Relaxed structures from a DFT study of S on Ti's site in Ti (P63/mmc)

They can include metastable forms and reference structures, such as a clean host or a free molecule. Learned potentials proposed many of the starting structures, and made any amorphous part.

A periodic cell (STi95), relaxed in PBEsol:
96
Lattice="11.6032 0 0 -5.8016 10.0487 0 0 0 13.7671" pbc="T T T"
S 0.014 1.685 1.143
Ti 2.814 1.704 1.144
Ti 5.803 1.691 1.142
Ti 8.773 1.7 1.141
Ti -1.43 4.088 1.142
Ti 1.432 4.102 1.142
Ti 4.346 4.183 1.142
Ti 7.263 4.188 1.143
Ti -2.911 6.695 1.142
Ti 0.001 6.679 1.143
Ti 2.912 6.692 1.143
Ti 5.801 6.709 1.142
Ti -1.461 9.225 1.142
Ti 1.469 9.219 1.143
Ti -4.416 9.272 1.141
Ti 4.418 9.268 1.144
Ti 4.328 0.85 3.417
Ti 7.279 0.843 3.418
Ti 1.408 0.861 3.412
Ti 10.201 0.873 3.403
Ti 0.012 3.303 3.415
Ti 5.808 3.366 3.442
Ti -1.441 5.832 3.413
Ti 1.449 5.837 3.418
Ti 4.368 5.858 3.443
Ti 7.244 5.859 3.444
Ti -2.912 8.397 3.415
Ti 0.005 8.374 3.42
Ti 2.927 8.396 3.416
Ti 2.946 3.378 3.459
Ti 8.662 3.374 3.459
Ti 5.81 8.327 3.459
Ti 0.001 1.673 5.73
Ti 2.895 1.668 5.71
Ti 5.806 1.673 5.712
Ti 8.712 1.664 5.71
Ti -1.437 4.186 5.709
Ti 1.444 4.187 5.713
Ti 4.358 4.189 5.746
Ti 7.252 4.192 5.747
Ti -2.891 6.704 5.71
Ti 0 6.698 5.723
Ti 2.9 6.703 5.712
Ti 5.802 6.696 5.747
Ti -4.339 9.219 5.711
Ti -1.444 9.215 5.724
Ti 1.455 9.21 5.725
Ti 4.353 9.226 5.708
Ti 1.464 0.831 8.025
Ti 4.358 0.845 8.026
Ti 7.248 0.842 8.026
Ti 10.142 0.831 8.026
Ti 2.882 3.336 8.026
Ti 5.806 3.339 8.026
Ti 8.727 3.335 8.026
Ti 0.003 3.363 8.025
Ti -1.456 5.86 8.025
Ti 1.46 5.866 8.026
Ti 4.342 5.867 8.025
Ti 7.266 5.872 8.026
Ti -2.896 8.368 8.026
Ti 0.003 8.372 8.025
Ti 2.911 8.368 8.026
Ti 5.804 8.402 8.026
Ti 0.001 1.674 10.321
Ti 2.895 1.667 10.342
Ti 5.805 1.673 10.341
Ti 8.712 1.664 10.342
Ti -1.436 4.186 10.341
Ti 1.443 4.187 10.34
Ti 4.358 4.19 10.306
Ti 7.252 4.192 10.305
Ti -2.891 6.704 10.34
Ti 0 6.698 10.328
Ti 2.9 6.704 10.341
Ti 5.802 6.696 10.305
Ti -4.34 9.219 10.341
Ti -1.444 9.215 10.329
Ti 1.455 9.21 10.327
Ti 4.353 9.226 10.343
Ti 7.279 0.842 12.633
Ti 1.412 0.863 12.638
Ti 4.327 0.851 12.636
Ti 10.204 0.87 12.648
Ti 0.009 3.302 12.636
Ti 2.948 3.376 12.594
Ti 5.808 3.367 12.609
Ti 8.663 3.375 12.592
Ti -1.44 5.832 12.638
Ti 1.449 5.838 12.633
Ti 4.367 5.857 12.609
Ti 7.245 5.859 12.607
Ti 5.808 8.327 12.592
Ti -2.913 8.395 12.636
Ti 0.006 8.373 12.631
Ti 2.928 8.396 12.636
